Relaxed structures from a DFT study of these cases:
- MoCl5 adsorbed on a full inhibitor layer of trimethoxy(propyl)silane (bound by Si(nPr)(OMe)3 + H* → SiC5H13O2* + CH4O; 2.5 per nm²) on amorphous HfO2 with 6.7 OH per nm²
- the reaction [C5H13O2Si]* + MoCl5 → Cl* + [C5H13O2Si]MoCl4* at a full inhibitor layer of trimethoxy(propyl)silane (bound by Si(nPr)(OMe)3 + H* → SiC5H13O2* + CH4O; 2.5 per nm²) on amorphous HfO2 with 6.7 OH per nm²
- the reaction MoCl5 → MoCl4* + Cl* at a full inhibitor layer of trimethoxy(propyl)silane (bound by Si(nPr)(OMe)3 + H* → SiC5H13O2* + CH4O; 2.5 per nm²) on amorphous HfO2 with 6.7 OH per nm²
- the reaction O-H* + MoCl5 → O-MoCl4* + HCl at a full inhibitor layer of trimethoxy(propyl)silane (bound by Si(nPr)(OMe)3 + H* → SiC5H13O2* + CH4O; 2.5 per nm²) on amorphous HfO2 with 6.7 OH per nm²
- MoCl5 adsorbed on a full inhibitor layer of trimethoxy(propyl)silane (bound by Si(nPr)(OMe)3 + H* → SiC5H13O2* + CH4O; 2.5 per nm²), less one molecule per cell, on amorphous HfO2 with 6.7 OH per nm²
- the reaction O-H* + MoCl5 → O-MoCl4* + HCl at a full inhibitor layer of trimethoxy(propyl)silane (bound by Si(nPr)(OMe)3 + H* → SiC5H13O2* + CH4O; 2.5 per nm²), less one molecule per cell, on amorphous HfO2 with 6.7 OH per nm²
- the reaction O-[C5H13O2Si]* + MoCl5 → O-MoCl4* + [C5H13O2Si]Cl* at a full inhibitor layer of trimethoxy(propyl)silane (bound by Si(nPr)(OMe)3 + H* → SiC5H13O2* + CH4O; 2.5 per nm²), less one molecule per cell, on amorphous HfO2 with 6.7 OH per nm²

They can include metastable forms and reference structures, such as a clean host or a free molecule. Learned potentials proposed many of the starting structures, and made any amorphous part.

A slab (C15Cl5H50Hf28MoO69Si3, net moment 1 μB), relaxed in r2SCAN+rVV10 with the first 49 atoms held:
171
Lattice="11.0452 0 0 -0.3012 10.8186 0 0 0 32.5" pbc="T T F"
H 3.936 6.808 6
O 4.147 7.473 6.655
H 0.503 1.544 7.021
H 2.618 3.776 7.005
O 1.034 0.885 7.479
O 1.971 3.436 7.627
H 6.892 8.544 7.691
O 1.544 9.102 7.869
O 9.528 8.735 8.066
Hf 3.057 7.979 8.209
H 4.377 10.627 8.22
O 2.018 6.307 8.3
O 4.565 9.685 8.312
O 6.901 8.257 8.61
Hf -0.088 9.996 8.559
O 10.165 4.413 8.75
Hf 2.333 1.742 8.914
O 4.261 1.958 8.916
Hf 1.026 4.792 8.981
H 6.879 6.044 8.958
O 9.872 0.572 9.287
O 6.962 5.309 9.578
O 7.571 2.533 9.751
Hf 8.725 8.243 9.782
O 1.72 0.124 9.932
Hf 5.617 9.168 10.042
O 1.548 3.061 10.13
Hf 8.717 4.309 10.109
O 3.958 7.954 10.117
Hf 5.618 2.347 10.356
O 9.403 6.454 10.389
O 10.53 9.066 10.431
O 5.564 0.263 10.567
Hf 8.797 1.012 10.78
O 7.66 9.826 10.836
O 0.983 5.385 10.872
O 5.046 4.194 10.951
O 6.887 7.56 10.973
O 9.74 2.813 11.216
Hf 6.206 5.764 11.69
O 1.466 8.172 11.661
Hf 0.733 10.249 11.7
Hf -0.152 6.857 11.828
Hf 0.517 3.438 11.92
O 7.726 4.499 11.956
O 4.279 2.079 12.061
O 6.846 1.814 12.203
Hf 3.387 7.977 12.179
O 5.192 9.052 12.168
O 9.999 0.182 12.248
O 0.969 1.464 12.346
O 4.167 6.111 12.331
O 2.807 10.179 12.55
O 10.292 5.021 12.575
Hf 5.167 0.313 12.655
Hf 4 4.008 12.733
O 9.407 8.117 12.759
Hf 7.372 8.673 12.759
O 2.084 3.772 13.189
O 6.782 6.854 13.487
O 6.69 10.449 13.492
O 5.729 4.202 13.604
Hf 7.457 3.116 13.654
O 0.459 9.918 13.725
O 0.383 6.859 13.877
Hf 10.802 1.072 14.034
O 3.022 8.104 14.224
O 8.861 1.719 14.255
O -0.073 3.156 14.253
O 4.405 0.27 14.54
Hf 10.2 5.146 14.557
Hf 10.163 8.589 14.718
Hf 2.277 10.079 14.715
O 8.279 4.663 14.811
H 5.742 4.961 14.808
O 7.97 8.776 14.831
O 3.176 5.113 14.998
Hf 7.912 0.125 15.145
O 1.563 1.228 15.111
O 6.561 1.846 15.143
Hf 1.863 3.349 15.23
Hf 1.932 6.79 15.364
O 9.644 10.522 15.404
O 3.842 2.808 15.51
Hf 7.386 6.749 15.469
O 9.45 6.852 15.562
O 5.81 5.417 15.722
O 0.734 5.076 15.809
O 0.971 8.559 15.819
Hf 4.968 1.286 16.237
O 6.249 7.986 16.628
O 3.054 10.422 16.65
O 6.269 10.622 16.689
Hf 4.239 4.69 16.774
H 6.163 9.626 16.808
H 10.229 3.5 17.004
O 3.124 6.567 17.044
H 10.867 1.829 17.09
H 5.575 7.549 17.165
O 2.358 3.726 17.436
H 0.12 10.149 17.394
O 5.322 2.99 17.49
H 9.901 5.638 17.477
C 10.396 2.641 17.659
O 7.852 5.924 17.72
H 3.295 7.231 17.729
H 9.417 2.291 17.998
H 5.997 3.123 18.176
C 9.203 5.977 18.233
Si 2.981 10.271 18.246
O 5.261 5.617 18.318
O 4.46 0.619 18.5
H 9.458 7.004 18.505
H 0.374 8.818 18.479
H 9.069 9.813 18.525
C 0.185 9.899 18.452
O 3.537 8.799 18.73
O 0.131 2.981 18.788
Si 1.53 3.853 18.832
H 1.479 0.922 18.942
Si 6.727 5.553 18.93
H 9.3 5.334 19.108
O 1.17 5.441 19.101
C 9.898 10.211 19.119
C 1.369 10.67 19.057
H 10.056 0.471 19.211
H 6.331 0.469 19.338
H 7.665 8.409 19.294
O 7.04 3.983 19.375
C 5.32 0.768 19.626
H 5.954 8.413 19.595
H 5.312 1.811 19.941
H 4.44 3.907 19.933
H 3.56 7.163 19.955
C 3.272 8.213 20.013
H 8.905 3.381 20.081
C 6.917 8.174 20.056
H 9.835 9.786 20.123
H 1.437 10.492 20.138
H 2.703 2.171 20.204
H 0.169 6.823 20.236
C 2.437 3.225 20.335
H 2.214 8.286 20.27
C 7.869 3.486 20.418
C 0.634 5.841 20.354
C 6.984 6.678 20.385
H 4.984 0.141 20.455
H 7.499 2.501 20.712
C 3.688 4.024 20.716
H -0.126 5.14 20.721
H 3.458 5.095 20.731
H 3.863 8.702 20.792
H 7.945 6.465 20.87
H 7.176 10.106 21.033
H 1.416 5.922 21.115
H 6.217 6.424 21.129
H 1.72 3.241 21.167
H 7.84 4.137 21.295
C 7.148 9.044 21.286
H 8.1 8.799 21.763
H 6.359 8.892 22.029
Cl 10.504 1.277 22.057
H 4.559 2.565 22.071
C 4.282 3.623 22.059
H 5.178 4.206 22.289
Cl 0.163 9.035 22.437
Cl 3.044 0.071 22.807
H 3.565 3.772 22.869
Mo 0.893 0.284 23.456
Cl 1.41 2.34 24.385
Cl -0.061 10.299 25.427

A slab (C15Cl5H50Hf28MoO69Si3, net moment 1 μB), relaxed in r2SCAN+rVV10 with the first 49 atoms held:
171
Lattice="11.0452 0 0 -0.3012 10.8186 0 0 0 32.5" pbc="T T F"
H 3.936 6.808 6
O 4.147 7.473 6.655
H 0.503 1.544 7.021
H 2.618 3.776 7.005
O 1.034 0.885 7.479
O 1.971 3.436 7.627
H 6.892 8.544 7.691
O 1.544 9.102 7.869
O 9.528 8.735 8.066
Hf 3.057 7.979 8.209
H 4.377 10.627 8.22
O 2.018 6.307 8.3
O 4.565 9.685 8.312
O 6.901 8.257 8.61
Hf -0.088 9.996 8.559
O 10.165 4.413 8.75
Hf 2.333 1.742 8.914
O 4.261 1.958 8.916
Hf 1.026 4.792 8.981
H 6.879 6.044 8.958
O 9.872 0.572 9.287
O 6.962 5.309 9.578
O 7.571 2.533 9.751
Hf 8.725 8.243 9.782
O 1.72 0.124 9.932
Hf 5.617 9.168 10.042
O 1.548 3.061 10.13
Hf 8.717 4.309 10.109
O 3.958 7.954 10.117
Hf 5.618 2.347 10.356
O 9.403 6.454 10.389
O 10.53 9.066 10.431
O 5.564 0.263 10.567
Hf 8.797 1.012 10.78
O 7.66 9.826 10.836
O 0.983 5.385 10.872
O 5.046 4.194 10.951
O 6.887 7.56 10.973
O 9.74 2.813 11.216
Hf 6.206 5.764 11.69
O 1.466 8.172 11.661
Hf 0.733 10.249 11.7
Hf -0.152 6.857 11.828
Hf 0.517 3.438 11.92
O 7.726 4.499 11.956
O 4.279 2.079 12.061
O 6.846 1.814 12.203
Hf 3.387 7.977 12.179
O 5.192 9.052 12.168
O 10.001 0.182 12.248
O 0.969 1.464 12.347
O 4.169 6.112 12.331
O 10.293 5.022 12.576
O 2.804 10.179 12.55
Hf 5.174 0.314 12.654
Hf 4.002 4.008 12.738
O 9.407 8.116 12.761
Hf 7.376 8.672 12.758
O 2.084 3.771 13.181
O 6.784 6.853 13.488
O 6.698 10.449 13.486
O 5.735 4.208 13.606
Hf 7.461 3.117 13.653
O 0.459 9.917 13.727
O 0.381 6.864 13.879
Hf 10.806 1.072 14.035
O 8.865 1.719 14.25
O 3.02 8.106 14.224
O -0.072 3.156 14.256
O 4.409 0.257 14.536
Hf 10.201 5.149 14.557
Hf 10.167 8.588 14.725
Hf 2.279 10.076 14.714
O 8.28 4.662 14.814
H 5.749 4.962 14.805
O 7.971 8.776 14.833
O 3.179 5.112 14.982
Hf 7.917 0.124 15.14
O 1.567 1.229 15.107
O 6.564 1.84 15.134
Hf 1.865 3.347 15.224
Hf 1.936 6.787 15.366
O 9.647 10.523 15.408
O 3.853 2.803 15.488
Hf 7.385 6.749 15.468
O 9.448 6.851 15.57
O 5.814 5.417 15.724
O 0.735 5.082 15.803
O 0.97 8.558 15.83
Hf 4.974 1.273 16.231
O 6.25 7.984 16.633
O 3.056 10.433 16.652
O 6.273 10.613 16.677
Hf 4.247 4.673 16.758
H 6.169 9.615 16.794
O 3.147 6.56 17.033
H 10.424 3.438 17.067
H -0.05 1.751 17.228
H 5.559 7.562 17.158
O 2.358 3.735 17.39
O 5.32 2.969 17.476
H 9.851 5.495 17.488
H 0.087 10.207 17.487
O 7.819 5.896 17.721
H 3.305 7.216 17.729
C 10.541 2.598 17.757
H 9.543 2.297 18.087
H 5.987 3.093 18.171
C 9.178 5.95 18.207
Si 3.013 10.259 18.248
O 5.234 5.535 18.364
H 9.479 6.99 18.351
O 4.503 0.591 18.507
H 0.37 8.849 18.53
C 0.202 9.933 18.538
O 3.567 8.777 18.707
H 9.086 9.909 18.733
Si 1.647 3.861 18.849
O 0.269 2.953 18.892
Si 6.715 5.486 18.942
H 1.564 0.926 19.021
O 1.241 5.436 19.112
C 1.429 10.666 19.104
H 9.267 5.414 19.152
H 7.72 8.313 19.338
C 9.962 10.257 19.29
H 6.299 0.101 19.394
H 10.16 0.515 19.44
O 7.071 3.915 19.357
C 5.389 0.66 19.623
H 3.704 2.905 19.589
H 6.006 8.361 19.623
H 5.629 1.706 19.809
H 8.992 3.439 20.02
H 3.708 7.195 19.991
C 3.327 8.217 20.006
H 0.017 6.75 20.097
C 6.958 8.092 20.091
C 2.825 3.233 20.158
H 2.259 8.202 20.233
H 1.54 10.471 20.178
C 0.62 5.865 20.312
H 9.939 9.787 20.276
C 7.953 3.429 20.363
C 6.98 6.592 20.408
H 4.914 0.253 20.519
H 2.425 2.326 20.623
H 7.68 2.397 20.592
H -0.036 5.095 20.738
H 3.513 5.18 20.804
H 3.847 8.784 20.782
H 7.927 6.351 20.907
H 1.365 6.134 21.065
H 6.197 6.352 21.141
H 7.262 10.004 21.104
H 5.351 3.589 21.308
H 7.869 4.017 21.281
C 3.283 4.207 21.25
C 7.202 8.938 21.334
H 8.143 8.659 21.814
C 4.511 3.702 21.998
H 2.469 4.374 21.962
Cl 0.083 1.742 22.092
H 6.408 8.795 22.072
H 4.318 2.728 22.454
Cl 0.295 8.748 22.583
Cl 2.846 0.201 22.759
H 4.814 4.392 22.789
Mo 0.606 0.024 23.43
Cl 9.121 10.598 23.994
Cl 1.187 0.328 25.556

A slab (C15Cl5H50Hf28MoO69Si3, net moment 1.5 μB), relaxed in r2SCAN+rVV10 with the first 49 atoms held:
171
Lattice="11.0452 0 0 -0.3012 10.8186 0 0 0 32.5" pbc="T T F"
H 3.936 6.808 6
O 4.147 7.473 6.655
H 0.503 1.544 7.021
H 2.618 3.776 7.005
O 1.034 0.885 7.479
O 1.971 3.436 7.627
H 6.892 8.544 7.691
O 1.544 9.102 7.869
O 9.528 8.735 8.066
Hf 3.057 7.979 8.209
H 4.377 10.627 8.22
O 2.018 6.307 8.3
O 4.565 9.685 8.312
O 6.901 8.257 8.61
Hf -0.088 9.996 8.559
O 10.165 4.413 8.75
Hf 2.333 1.742 8.914
O 4.261 1.958 8.916
Hf 1.026 4.792 8.981
H 6.879 6.044 8.958
O 9.872 0.572 9.287
O 6.962 5.309 9.578
O 7.571 2.533 9.751
Hf 8.725 8.243 9.782
O 1.72 0.124 9.932
Hf 5.617 9.168 10.042
O 1.548 3.061 10.13
Hf 8.717 4.309 10.109
O 3.958 7.954 10.117
Hf 5.618 2.347 10.356
O 9.403 6.454 10.389
O 10.53 9.066 10.431
O 5.564 0.263 10.567
Hf 8.797 1.012 10.78
O 7.66 9.826 10.836
O 0.983 5.385 10.872
O 5.046 4.194 10.951
O 6.887 7.56 10.973
O 9.74 2.813 11.216
Hf 6.206 5.764 11.69
O 1.466 8.172 11.661
Hf 0.733 10.249 11.7
Hf -0.152 6.857 11.828
Hf 0.517 3.438 11.92
O 7.726 4.499 11.956
O 4.279 2.079 12.061
O 6.846 1.814 12.203
Hf 3.387 7.977 12.179
O 5.192 9.052 12.168
O 9.996 0.182 12.251
O 0.968 1.461 12.345
O 4.167 6.111 12.33
O 10.293 5.022 12.576
O 2.807 10.179 12.55
Hf 5.168 0.313 12.655
Hf 4.002 4.008 12.734
O 9.408 8.117 12.758
Hf 7.374 8.674 12.757
O 2.085 3.766 13.185
O 6.783 6.854 13.486
O 6.691 10.449 13.491
O 5.732 4.204 13.603
Hf 7.459 3.117 13.654
O 0.459 9.918 13.725
O 0.381 6.86 13.878
Hf 10.803 1.071 14.035
O -0.072 3.155 14.249
O 3.021 8.104 14.224
O 8.862 1.72 14.257
O 4.406 0.268 14.54
Hf 10.2 5.148 14.559
Hf 10.163 8.588 14.719
Hf 2.278 10.078 14.715
O 8.279 4.662 14.815
H 5.743 4.963 14.805
O 7.971 8.777 14.83
O 3.175 5.113 14.993
Hf 7.913 0.126 15.145
O 1.565 1.227 15.108
O 6.561 1.845 15.14
Hf 1.864 3.347 15.227
Hf 1.931 6.789 15.365
O 9.645 10.522 15.405
O 3.845 2.809 15.502
Hf 7.383 6.752 15.469
O 9.448 6.852 15.565
O 5.808 5.419 15.72
O 0.735 5.073 15.807
O 0.97 8.559 15.82
Hf 4.969 1.286 16.235
O 6.237 7.992 16.616
O 3.056 10.423 16.65
O 6.269 10.623 16.687
Hf 4.24 4.689 16.77
H 6.16 9.626 16.801
H 10.36 3.358 16.898
O 3.123 6.565 17.042
H 10.929 1.685 17.166
H 5.56 7.558 17.15
O 2.362 3.72 17.43
H 0.131 10.118 17.414
O 5.323 2.991 17.484
H 9.827 5.346 17.545
C 10.456 2.556 17.636
O 7.839 5.949 17.72
H 3.296 7.229 17.727
H 9.445 2.273 17.943
H 6.002 3.127 18.167
C 9.203 5.951 18.194
H 9.593 6.97 18.2
Si 2.994 10.265 18.247
O 5.256 5.616 18.316
O 4.467 0.62 18.5
H 0.384 8.803 18.517
C 0.198 9.883 18.476
H 9.081 9.823 18.552
O 3.561 8.794 18.719
O 0.138 2.972 18.776
Si 1.535 3.847 18.827
Si 6.722 5.557 18.93
H 1.495 0.909 18.953
O 1.169 5.433 19.093
C 9.915 10.21 19.144
C 1.386 10.657 19.068
H 10.085 0.471 19.239
H 9.254 5.541 19.203
H 6.334 0.425 19.339
H 7.755 8.37 19.329
O 7.041 3.986 19.363
H 6.031 8.441 19.543
C 5.334 0.761 19.622
H 5.358 1.81 19.918
H 4.447 3.89 19.925
H 3.609 7.156 19.941
H 8.95 3.407 19.97
C 3.325 8.207 20.008
C 6.961 8.171 20.053
H 9.849 9.784 20.148
H 1.462 10.483 20.149
H 2.701 2.166 20.205
H 0.186 6.827 20.228
C 2.442 3.222 20.332
C 0.641 5.841 20.346
H 2.273 8.283 20.291
C 7.928 3.481 20.354
C 6.958 6.675 20.393
H 4.979 0.162 20.464
H 7.59 2.482 20.639
C 3.698 4.013 20.709
H -0.124 5.147 20.717
H 3.476 5.086 20.725
H 3.936 8.693 20.772
H 7.884 6.433 20.927
H 7.237 10.102 21.027
H 1.427 5.915 21.105
H 6.146 6.451 21.099
H 1.725 3.245 21.164
H 7.923 4.11 21.248
C 7.163 9.043 21.286
H 8.085 8.772 21.808
H 6.338 8.923 21.994
Cl 10.535 1.262 22.076
H 4.549 2.543 22.063
C 4.292 3.605 22.051
H 5.2 4.173 22.274
Cl 0.188 9.006 22.433
Cl 3.081 0.032 22.821
H 3.582 3.769 22.864
Mo 0.927 0.251 23.461
Cl 1.447 2.29 24.427
Cl -0.01 10.239 25.427

A slab (C15Cl5H50Hf28MoO69Si3, net moment 1 μB), relaxed in r2SCAN+rVV10 with the first 49 atoms held:
171
Lattice="11.0452 0 0 -0.3012 10.8186 0 0 0 32.5" pbc="T T F"
H 3.936 6.808 6
O 4.147 7.473 6.655
H 0.503 1.544 7.021
H 2.618 3.776 7.005
O 1.034 0.885 7.479
O 1.971 3.436 7.627
H 6.892 8.544 7.691
O 1.544 9.102 7.869
O 9.528 8.735 8.066
Hf 3.057 7.979 8.209
H 4.377 10.627 8.22
O 2.018 6.307 8.3
O 4.565 9.685 8.312
O 6.901 8.257 8.61
Hf -0.088 9.996 8.559
O 10.165 4.413 8.75
Hf 2.333 1.742 8.914
O 4.261 1.958 8.916
Hf 1.026 4.792 8.981
H 6.879 6.044 8.958
O 9.872 0.572 9.287
O 6.962 5.309 9.578
O 7.571 2.533 9.751
Hf 8.725 8.243 9.782
O 1.72 0.124 9.932
Hf 5.617 9.168 10.042
O 1.548 3.061 10.13
Hf 8.717 4.309 10.109
O 3.958 7.954 10.117
Hf 5.618 2.347 10.356
O 9.403 6.454 10.389
O 10.53 9.066 10.431
O 5.564 0.263 10.567
Hf 8.797 1.012 10.78
O 7.66 9.826 10.836
O 0.983 5.385 10.872
O 5.046 4.194 10.951
O 6.887 7.56 10.973
O 9.74 2.813 11.216
Hf 6.206 5.764 11.69
O 1.466 8.172 11.661
Hf 0.733 10.249 11.7
Hf -0.152 6.857 11.828
Hf 0.517 3.438 11.92
O 7.726 4.499 11.956
O 4.279 2.079 12.061
O 6.846 1.814 12.203
Hf 3.387 7.977 12.179
O 5.192 9.052 12.168
O 9.97 0.18 12.258
O 1 1.49 12.336
O 4.188 6.122 12.355
O 10.283 5.039 12.589
O 2.81 10.198 12.553
Hf 5.155 0.299 12.65
Hf 7.395 8.69 12.736
Hf 4.012 3.962 12.816
O 9.408 8.123 12.775
O 2.058 3.949 13.187
O 6.836 6.852 13.449
O 6.715 10.452 13.476
Hf 7.464 3.149 13.595
O 5.78 4.276 13.62
O 0.461 9.918 13.717
O 0.382 6.885 13.888
Hf 10.813 1.086 13.982
O 8.864 1.768 14.248
O -0.069 3.165 14.223
O 2.995 8.125 14.226
O 4.493 0.118 14.569
Hf 10.229 5.154 14.571
Hf 10.17 8.611 14.728
Hf 2.265 10.092 14.734
O 8.269 4.732 14.799
H 5.803 4.948 14.856
O 7.964 8.767 14.881
O 3.833 2.786 14.961
Hf 7.946 0.187 15.093
O 1.571 1.236 15.062
O 6.524 1.823 15.092
O 3.232 5.244 15.063
Hf 1.842 3.343 15.187
O 9.637 10.545 15.346
Hf 7.446 6.725 15.372
Hf 1.904 6.822 15.362
O 9.484 6.847 15.581
O 0.775 5.088 15.784
O 5.889 5.444 15.766
O 5.681 8.046 15.939
O 0.955 8.617 15.851
Hf 4.799 1.49 16.071
H 4.818 7.67 16.177
H 5.788 8.843 16.487
O 2.978 10.621 16.653
Hf 4.244 4.945 16.837
O 3.166 6.814 17.041
O 2.609 3.691 17.232
O 5.278 3.156 17.27
H 8.799 3.423 17.291
Cl 6.559 10.705 17.285
H 0.333 0.719 17.404
H 9.774 1.467 17.487
O 0.304 2.791 17.476
H 6.156 3.377 17.658
O 7.605 6.811 17.726
H 3.353 7.483 17.728
H 8.497 8.689 17.724
C 10.799 1.524 17.857
H 9.598 7.324 18.054
C 8.718 3.954 18.241
H 9.347 4.847 18.185
C 8.606 7.735 18.24
Si 3.146 10.32 18.233
Si 1.414 3.652 18.359
O 5.224 5.775 18.387
O 4.102 8.978 18.361
H 0.975 9.477 18.441
O 4.319 0.893 18.505
O 7.348 4.281 18.457
O 0.9 5.181 18.621
Si 6.766 5.785 18.811
H 10.772 1.417 18.943
H 9.066 3.313 19.055
C 1.597 9.991 19.191
H 8.452 7.904 19.305
H 5.911 8.823 19.349
H 1.362 0.089 19.439
H 5.621 2.151 19.473
C 5.142 1.193 19.648
C 4.848 8.669 19.552
H -0.074 6.613 19.703
H 5.911 0.435 19.777
H 4.087 3.576 19.834
H 4.67 7.629 19.812
O 8.352 10.652 19.757
H 2.274 1.93 19.938
C 0.416 5.654 19.874
C 2.008 2.988 19.972
H 3.045 4.885 20.3
H 10.74 4.966 20.318
H 2.33 8.24 20.251
H 4.566 9.304 20.389
H 4.532 1.249 20.548
C 3.219 3.814 20.454
C 1.712 9.121 20.454
H 1.232 5.813 20.583
C 6.979 6.2 20.597
H 1.2 3.064 20.706
H 0.716 8.745 20.697
H 6.802 7.26 20.81
H 8.498 4.716 21.037
H 6.113 5.678 21.036
H 9.078 6.385 21.05
C 8.242 5.739 21.332
Mo 8.666 0.112 21.399
H 3.223 10.308 21.508
Cl 7.477 2.122 21.7
C 2.23 9.878 21.668
Cl 10.576 1.417 21.788
C 3.536 3.571 21.924
H 1.549 10.693 21.921
H 3.71 2.511 22.124
H 4.428 4.116 22.239
Cl 9.581 9.123 22.26
Cl 6.472 9.862 22.283
H 2.299 9.224 22.538
H 2.702 3.887 22.554
C 8.059 5.793 22.842
H 7.269 5.108 23.155
H 7.793 6.802 23.161
H 8.974 5.502 23.36

A slab (C15H50Hf28O69Si3), relaxed in r2SCAN+rVV10 with the first 49 atoms held:
165
Lattice="11.0452 0 0 -0.3012 10.8186 0 0 0 30" pbc="T T F"
H 3.936 6.808 6
O 4.147 7.473 6.655
H 0.503 1.544 7.021
H 2.618 3.776 7.005
O 1.034 0.885 7.479
O 1.971 3.436 7.627
H 6.892 8.544 7.691
O 1.544 9.102 7.87
O 9.528 8.735 8.066
Hf 3.057 7.979 8.209
H 4.377 10.627 8.22
O 2.018 6.307 8.3
O 4.565 9.685 8.312
O 6.901 8.257 8.61
Hf -0.088 9.996 8.559
O 10.165 4.413 8.75
Hf 2.333 1.742 8.914
O 4.261 1.958 8.916
Hf 1.026 4.792 8.981
H 6.879 6.044 8.958
O 9.872 0.572 9.287
O 6.962 5.309 9.578
O 7.571 2.533 9.751
Hf 8.725 8.243 9.782
O 1.72 0.124 9.932
Hf 5.617 9.168 10.042
O 1.548 3.061 10.13
Hf 8.717 4.309 10.109
O 3.958 7.954 10.117
Hf 5.618 2.347 10.356
O 9.403 6.454 10.389
O 10.53 9.066 10.431
O 5.564 0.263 10.567
Hf 8.797 1.012 10.78
O 7.66 9.826 10.836
O 0.983 5.385 10.872
O 5.046 4.194 10.951
O 6.887 7.56 10.973
O 9.74 2.813 11.216
Hf 6.206 5.764 11.69
O 1.466 8.172 11.661
Hf 0.733 10.249 11.7
Hf -0.152 6.857 11.828
Hf 0.517 3.438 11.92
O 7.726 4.499 11.956
O 4.279 2.079 12.061
O 6.846 1.814 12.203
Hf 3.387 7.977 12.179
O 5.192 9.052 12.168
O 9.913 0.154 12.287
O 0.939 1.461 12.332
O 4.158 6.108 12.339
O 10.307 5.017 12.599
O 2.81 10.181 12.56
Hf 5.164 0.323 12.668
Hf 3.992 4.023 12.714
O 9.407 8.083 12.78
Hf 7.388 8.699 12.752
O 2.092 3.728 13.225
O 6.793 6.844 13.45
O 6.65 10.428 13.542
O 5.692 4.187 13.642
Hf 7.441 3.105 13.653
O 0.448 9.88 13.716
O 0.421 6.834 13.88
Hf 10.754 1.047 14.001
O 3.032 8.101 14.198
O 8.832 1.733 14.318
O 10.948 3.137 14.296
O 4.337 0.422 14.529
Hf 10.244 5.139 14.585
Hf 10.185 8.579 14.736
Hf 2.278 10.136 14.701
O 8.269 4.729 14.777
H 5.757 4.926 14.928
O 7.968 8.734 14.858
O 1.552 1.153 15.059
O 6.482 1.897 15.067
O 3.236 4.975 15.092
Hf 7.866 0.125 15.203
Hf 1.833 3.307 15.262
Hf 2.004 6.787 15.342
Hf 7.423 6.689 15.367
O 9.629 10.493 15.418
O 9.478 6.825 15.59
O 0.808 5.075 15.818
O 5.883 5.391 15.826
O 0.971 8.505 15.853
O 3.57 2.708 16.135
O 5.795 8.015 16.085
Hf 5.041 1.226 16.306
H 4.911 7.633 16.294
H 5.84 8.974 16.333
O 3.217 10.243 16.606
O 6.253 10.673 16.682
O 3.454 6.824 16.828
H 10.617 1.316 16.919
Hf 4.289 4.611 16.925
H 9.838 2.912 17.17
H 8.692 8.45 17.432
C 10.604 2.217 17.531
O 0.86 2.819 17.473
O 5.541 2.949 17.511
H 3.525 7.389 17.611
H 10.568 6.859 17.705
O 7.645 6.708 17.777
H 0.761 10.61 17.803
H 6.399 3.209 17.882
O 2.646 4.563 18.101
C 8.029 8.034 18.191
Si 3.03 10.116 18.194
H 1.18 6.758 18.332
H 7.152 8.679 18.281
O 5.304 5.549 18.474
C 0.138 6.471 18.518
O 4.263 0.637 18.584
H 10.372 1.935 18.561
Si 1.25 4.015 18.599
O -0.005 5.067 18.583
H 0.912 9.077 18.584
C 1.231 10.124 18.667
O 7.578 4.261 18.821
O 3.823 8.79 18.764
Si 6.816 5.725 18.892
H 8.574 7.994 19.134
H 6.032 0.063 19.49
H -0.183 6.922 19.467
C 5.174 0.711 19.681
H 8.395 2.595 19.67
H 9.42 4.05 19.741
H 3.948 7.006 19.742
H 5.499 1.747 19.765
C 8.399 3.677 19.822
C 3.571 8.013 19.932
H 10.642 10.698 19.931
H 1.242 0.993 19.951
C 0.692 10.752 19.951
H 3.027 2.066 20.192
H 2.503 7.964 20.155
C 1.403 3.473 20.378
H 3.538 3.707 20.424
H 4.681 0.413 20.61
C 6.96 6.455 20.603
H 6.672 7.512 20.561
H 0.624 2.77 20.695
C 2.799 2.971 20.758
H 8.016 3.88 20.826
H 4.093 8.44 20.793
H 1.191 4.393 20.941
H 7.999 6.443 20.957
C 1.184 10.123 21.245
H 5.018 5.787 21.261
H 0.923 9.063 21.298
H 2.271 10.2 21.343
C 6.052 5.74 21.614
H 6.291 4.672 21.653
H 0.742 10.615 22.114
C 2.96 2.713 22.25
H 3.972 2.378 22.494
H 2.262 1.948 22.598
H 2.765 3.622 22.826
C 6.149 6.329 23.015
H 5.872 7.386 23.011
H 7.169 6.258 23.4
H 5.489 5.811 23.715
